Relaxed structures: BaPd2Sn2

A uniaxial stress strained BaPd2Sn2 along [100]. Positive strain is tensile. Indices refer to the conventional cell of the ordered crystal (C2/m). The atoms and the rest of the lattice relaxed, so that the only stress is the imposed one.

BaPd2Sn2 (C2/m), +0.8% uniaxial strain along [100], relaxed in r2SCAN:
{"group": "C2/m", "cell": {"a": 11.694, "b": 4.734, "c": 4.93, "beta": 111.3}, "sites": [["Ba", "2a", 0, 0, 0], ["Pd", "4i", 0.2496, 0, 0.8134], ["Sn", "4i", 0.1481, 0.5, 0.6045]]}

BaPd2Sn2 (C2/m), +0.8% uniaxial strain along [100], relaxed in PBEsol:
{"group": "C2/m", "cell": {"a": 11.472, "b": 4.68, "c": 4.903, "beta": 111.22}, "sites": [["Ba", "2a", 0, 0, 0], ["Pd", "4i", 0.25, 0.5, 0.1826], ["Sn", "4i", 0.1466, 0.5, 0.5995]]}

BaPd2Sn2 (C2/m), +0.8% uniaxial strain along [100], relaxed in HSE06:
{"group": "C2/m", "cell": {"a": 11.474, "b": 4.801, "c": 4.965, "beta": 111.61}, "sites": [["Ba", "2a", 0, 0, 0], ["Pd", "4i", 0.248, 0, 0.8113], ["Sn", "4i", 0.1501, 0.5, 0.6082]]}

BaPd2Sn2 (C2/m), +1.6% uniaxial strain along [100], relaxed in r2SCAN:
{"group": "C2/m", "cell": {"a": 11.787, "b": 4.722, "c": 4.921, "beta": 111.39}, "sites": [["Ba", "2a", 0, 0, 0], ["Pd", "4i", 0.2498, 0, 0.8125], ["Sn", "4i", 0.148, 0.5, 0.6046]]}

BaPd2Sn2 (C2/m), +1.6% uniaxial strain along [100], relaxed in PBEsol:
{"group": "C2/m", "cell": {"a": 11.563, "b": 4.669, "c": 4.893, "beta": 111.31}, "sites": [["Ba", "2a", 0, 0, 0], ["Pd", "4i", 0.2498, 0.5, 0.1835], ["Sn", "4i", 0.1464, 0.5, 0.5996]]}

BaPd2Sn2 (C2/m), +1.6% uniaxial strain along [100], relaxed in HSE06:
{"group": "C2/m", "cell": {"a": 11.565, "b": 4.788, "c": 4.96, "beta": 111.7}, "sites": [["Ba", "2a", 0, 0, 0], ["Pd", "4i", 0.2482, 0, 0.8112], ["Sn", "4i", 0.1503, 0.5, 0.6078]]}

BaPd2Sn2 (C2/m), +2.4% uniaxial strain along [100], relaxed in r2SCAN:
{"group": "C2/m", "cell": {"a": 11.88, "b": 4.714, "c": 4.913, "beta": 111.46}, "sites": [["Ba", "2a", 0, 0, 0], ["Pd", "4i", 0.2499, 0, 0.8119], ["Sn", "4i", 0.1482, 0.5, 0.6046]]}

BaPd2Sn2 (C2/m), +2.4% uniaxial strain along [100], relaxed in PBEsol:
{"group": "C2/m", "cell": {"a": 11.654, "b": 4.659, "c": 4.885, "beta": 111.41}, "sites": [["Ba", "2a", 0, 0, 0], ["Pd", "4i", 0.2496, 0.5, 0.1844], ["Sn", "4i", 0.1462, 0.5, 0.5996]]}

BaPd2Sn2 (C2/m), +2.4% uniaxial strain along [100], relaxed in HSE06:
{"group": "C2/m", "cell": {"a": 11.656, "b": 4.775, "c": 4.953, "beta": 111.71}, "sites": [["Ba", "2a", 0, 0, 0], ["Pd", "4i", 0.2484, 0, 0.8111], ["Sn", "4i", 0.1505, 0.5, 0.6076]]}

BaPd2Sn2 (C2/m), +2.4% uniaxial strain along [100], other dimensions held, relaxed in r2SCAN:
{"group": "C2/m", "cell": {"a": 11.88, "b": 4.745, "c": 4.954, "beta": 111.71}, "sites": [["Ba", "2a", 0, 0, 0], ["Pd", "4i", 0.2498, 0, 0.8131], ["Sn", "4i", 0.1499, 0.5, 0.6053]]}

BaPd2Sn2 (C2/m), +2.4% uniaxial strain along [100], other dimensions held, relaxed in PBEsol:
{"group": "C2/m", "cell": {"a": 11.654, "b": 4.693, "c": 4.927, "beta": 111.6}, "sites": [["Ba", "2a", 0, 0, 0], ["Pd", "4i", 0.2497, 0.5, 0.1831], ["Sn", "4i", 0.148, 0.5, 0.6004]]}

BaPd2Sn2 (C2/m), +2.4% uniaxial strain along [100], other dimensions held, relaxed in HSE06:
{"group": "C2/m", "cell": {"a": 11.656, "b": 4.809, "c": 4.988, "beta": 112.0}, "sites": [["Ba", "2a", 0, 0, 0], ["Pd", "4i", 0.2479, 0, 0.8113], ["Sn", "4i", 0.1523, 0.5, 0.6088]]}
